Relaxed surfaces of ZnSbAlTe (P3m1)

Miller indices refer to the conventional cell with roughly a = 4.3 Å, c = 21.2 Å. A slab's termination, or an adsorbate's site, needn't be the most stable one. Unless it was free, the lattice is the bulk crystal's, which may come from another functional.

A (01-18) slab (15 Al, 15 Sb, 15 Te and 15 Zn atoms), relaxed in r2SCAN+rVV10 with the first 12 atoms held:
60
Lattice="4.3341 0 0 0 36.7471 0 0 0 23.0257" pbc="T T F"
Sb 0 1.493 11.519
Al 2.167 3.018 11.528
Sb 0 7.639 11.488
Al 2.167 9.159 11.504
Te 0 13.763 11.49
Zn 2.167 15.31 11.467
Te 0 19.869 11.516
Zn 2.167 21.413 11.497
Te 0 25.973 11.545
Zn 2.167 27.527 11.512
Sb 0 32.097 11.545
Al 2.167 33.619 11.558
Sb 0 1.257 6.86
Sb 0 25.798 6.899
Sb 0 31.907 6.892
Te 0 7.502 7.036
Te 0 13.643 7.023
Te 0 19.766 7.056
Al 2.167 2.506 7.62
Zn 2.167 8.712 7.747
Zn 2.167 14.874 7.75
Al 2.167 27.075 7.69
Al 2.167 33.175 7.67
Zn 2.167 21.017 7.797
Zn 0 24.624 9.233
Sb 2.167 4.556 9.306
Al 0 6.064 9.312
Te 2.167 10.749 9.341
Zn 0 12.307 9.251
Zn 0 18.448 9.285
Al 0 30.639 9.281
Al 0 36.734 9.263
Te 2.167 16.86 9.369
Te 2.167 22.986 9.42
Sb 2.167 29.071 9.395
Sb 2.167 35.197 9.37
Sb 2.167 10.773 13.619
Te 2.167 16.873 13.598
Sb 2.167 4.629 13.669
Zn 0 18.489 13.735
Te 2.167 22.921 13.653
Zn 0 24.517 13.734
Te 2.167 29.035 13.69
Zn 0 30.612 13.737
Sb 2.167 35.16 13.738
Al 0 6.164 13.792
Al 0 12.314 13.776
Al 0 36.691 13.778
Al 2.167 14.844 15.219
Al 2.167 2.567 15.348
Al 2.167 8.717 15.295
Zn 2.167 20.958 15.281
Zn 2.167 27.033 15.287
Zn 2.167 33.136 15.365
Te 0 19.702 16.018
Te 0 25.793 16.01
Te 0 31.89 16.05
Sb 0 1.324 16.118
Sb 0 7.502 16.129
Sb 0 13.651 16.082

A (11-20) slab (15 Al, 15 Sb, 15 Te and 15 Zn atoms), relaxed in r2SCAN+rVV10:
60
Lattice="7.5068 0 0 0 21.1826 0 0 0 22.9482" pbc="T T F"
Sb 7.424 2.677 6.845
Sb 4.886 9.751 6.84
Sb 2.413 6.196 6.851
Te 7.485 13.186 6.998
Te 2.486 16.733 6.981
Te 5.023 20.237 6.998
Zn 7.273 0.232 7.674
Al 2.196 3.655 7.668
Al 4.69 7.204 7.66
Al 7.176 10.682 7.671
Zn 2.227 14.312 7.687
Zn 4.738 17.818 7.695
Al 6.407 3.373 9.209
Al 1.401 6.911 9.214
Al 3.899 10.481 9.208
Zn 6.363 14.047 9.248
Zn 1.373 17.567 9.232
Zn 3.876 21.064 9.239
Sb 3.886 2.5 9.304
Sb 6.38 6.072 9.307
Sb 1.383 9.608 9.318
Te 3.857 13.151 9.338
Te 6.374 16.642 9.334
Te 1.363 20.166 9.329
Sb 0.074 2.546 11.474
Al 2.609 3.374 11.474
Sb 2.582 6.085 11.474
Al 5.103 6.953 11.474
Sb 5.074 9.661 11.474
Al 0.098 10.488 11.474
Te 0.083 13.161 11.474
Zn 2.591 14.086 11.474
Te 2.58 16.681 11.474
Zn 5.1 17.57 11.474
Te 5.093 20.171 11.474
Zn 0.098 21.106 11.474
Sb 3.886 2.5 13.644
Sb 6.38 6.072 13.641
Sb 1.383 9.608 13.63
Te 3.857 13.151 13.61
Te 6.374 16.642 13.614
Te 1.363 20.166 13.619
Al 6.407 3.373 13.74
Al 1.401 6.911 13.734
Al 3.899 10.481 13.74
Zn 6.363 14.047 13.7
Zn 1.373 17.567 13.716
Zn 3.876 21.064 13.71
Zn 7.273 0.232 15.274
Al 2.196 3.655 15.28
Al 4.69 7.204 15.288
Al 7.176 10.682 15.277
Zn 2.227 14.312 15.262
Zn 4.738 17.818 15.254
Te 7.485 13.186 15.95
Te 2.486 16.733 15.967
Te 5.023 20.237 15.95
Sb 7.424 2.677 16.103
Sb 2.413 6.196 16.097
Sb 4.886 9.751 16.108

A (11-21) slab (15 Al, 15 Sb, 15 Te and 15 Zn atoms), relaxed in r2SCAN+rVV10 with the first 24 atoms held:
60
Lattice="7.5068 0 0 3.7534 21.2932 0 0 0 24.7936" pbc="T T F"
Te 3.753 12.944 10.381
Zn 6.256 13.85 10.473
Te 6.256 16.425 10.737
Zn 8.758 17.326 10.829
Te 8.758 19.901 11.092
Zn 3.753 20.819 11.186
Sb 7.507 2.12 11.452
Al 2.502 2.982 11.54
Sb 2.502 5.664 11.814
Al 5.005 6.531 11.903
Sb 5.005 9.214 12.177
Al 7.507 10.072 12.265
Te 7.507 12.724 12.536
Zn 2.502 13.629 12.629
Te 10.009 16.204 12.892
Zn 5.005 17.105 12.985
Te 5.005 19.681 13.248
Zn 7.507 20.599 13.342
Sb 3.753 1.9 13.607
Al 6.256 2.761 13.696
Sb 6.256 5.444 13.97
Al 1.251 6.311 14.059
Sb 8.758 8.994 14.333
Al 3.753 9.851 14.421
Sb 7.342 2.685 6.855
Sb 2.353 6.273 7.22
Sb 4.814 9.772 7.587
Al 1.996 3.679 7.767
Te 7.352 13.193 8.136
Al 4.629 7.149 8.155
Al 7.073 10.62 8.55
Te 9.828 16.732 8.474
Te 4.788 20.216 8.794
Zn 9.591 14.245 8.887
Al 6.395 3.119 9.218
Zn 4.575 17.735 9.245
Sb 3.791 2.398 9.267
Zn 7.053 21.182 9.526
Al 1.308 6.698 9.631
Sb 6.293 5.813 9.673
Al 3.827 10.269 10.006
Sb 8.813 9.384 10.052
Te 3.753 12.521 14.658
Zn 6.284 13.345 14.837
Te 6.258 15.97 15.035
Zn 8.805 16.818 15.166
Al 2.084 2.971 15.345
Te 8.95 19.457 15.277
Zn 3.995 20.765 15.473
Al 4.551 6.475 15.658
Sb 7.301 1.927 16.049
Al 7 9.89 16.025
Sb 2.277 5.405 16.371
Zn 9.592 13.439 16.4
Sb 4.716 8.906 16.745
Zn 4.542 16.904 16.741
Zn 6.948 19.472 16.69
Te 7.356 12.296 17.014
Te 9.825 15.788 17.379
Te 4.753 19.28 17.737

A (11-22) slab (15 Al, 15 Sb, 15 Te and 15 Zn atoms), relaxed in r2SCAN+rVV10 with the first 24 atoms held:
60
Lattice="7.5068 0 0 0 21.6214 0 0 0 25.7626" pbc="T T F"
Al 1.251 5.563 10.845
Zn 5.005 16.411 10.853
Sb 1.251 8.206 11.386
Te 5.005 18.948 11.372
Al 3.753 9.05 11.559
Zn 0 19.852 11.557
Sb 0 0.785 12.08
Te 3.753 11.662 12.093
Al 2.502 1.634 12.253
Zn 6.256 12.554 12.276
Sb 2.502 4.275 12.794
Te 6.256 15.089 12.795
Al 5.005 5.129 12.969
Zn 1.251 15.977 12.976
Sb 5.005 7.771 13.509
Te 1.251 18.513 13.495
Al 0 8.616 13.682
Zn 3.753 19.417 13.68
Sb 3.753 0.35 14.203
Te 0 11.228 14.216
Al 6.256 1.199 14.376
Zn 2.502 12.119 14.399
Sb 6.256 3.841 14.917
Te 2.502 14.655 14.918
Sb 1.413 8.338 7.151
Te 3.6 12.451 7.692
Al 3.378 9.866 7.943
Sb 2.136 5.688 8.217
Te 6.087 15.972 8.449
Zn 5.856 13.452 8.606
Te 1.088 19.429 9.149
Al 4.499 6.087 9.232
Sb 5.187 8.632 9.316
Al 0.217 9.381 9.312
Zn 0.835 16.915 9.34
Sb 3.401 1.394 9.702
Te 0.028 11.983 9.944
Zn 3.334 20.438 10.016
Zn 2.511 12.938 10.085
Al 5.725 1.997 10.63
Sb 6.22 4.649 10.599
Te 2.51 15.462 10.687
Al 1.287 4.788 15.169
Zn 5.024 15.503 15.185
Al 3.236 8.469 15.332
Te 5.01 18.066 15.584
Sb 0.957 7.397 15.867
Zn 0.026 18.92 15.87
Zn 5.839 12.008 16.044
Sb 0.034 21.482 16.275
Te 3.586 10.805 16.448
Al 2.482 0.905 16.632
Zn 0.831 15.424 16.751
Al 4.646 3.042 16.858
Te 6.098 14.228 17.231
Sb 2.164 3.528 17.331
Zn 3.373 18.923 17.45
Al 5.433 0.692 17.612
Te 1.13 17.647 17.901
Sb 3.442 21.13 18.746
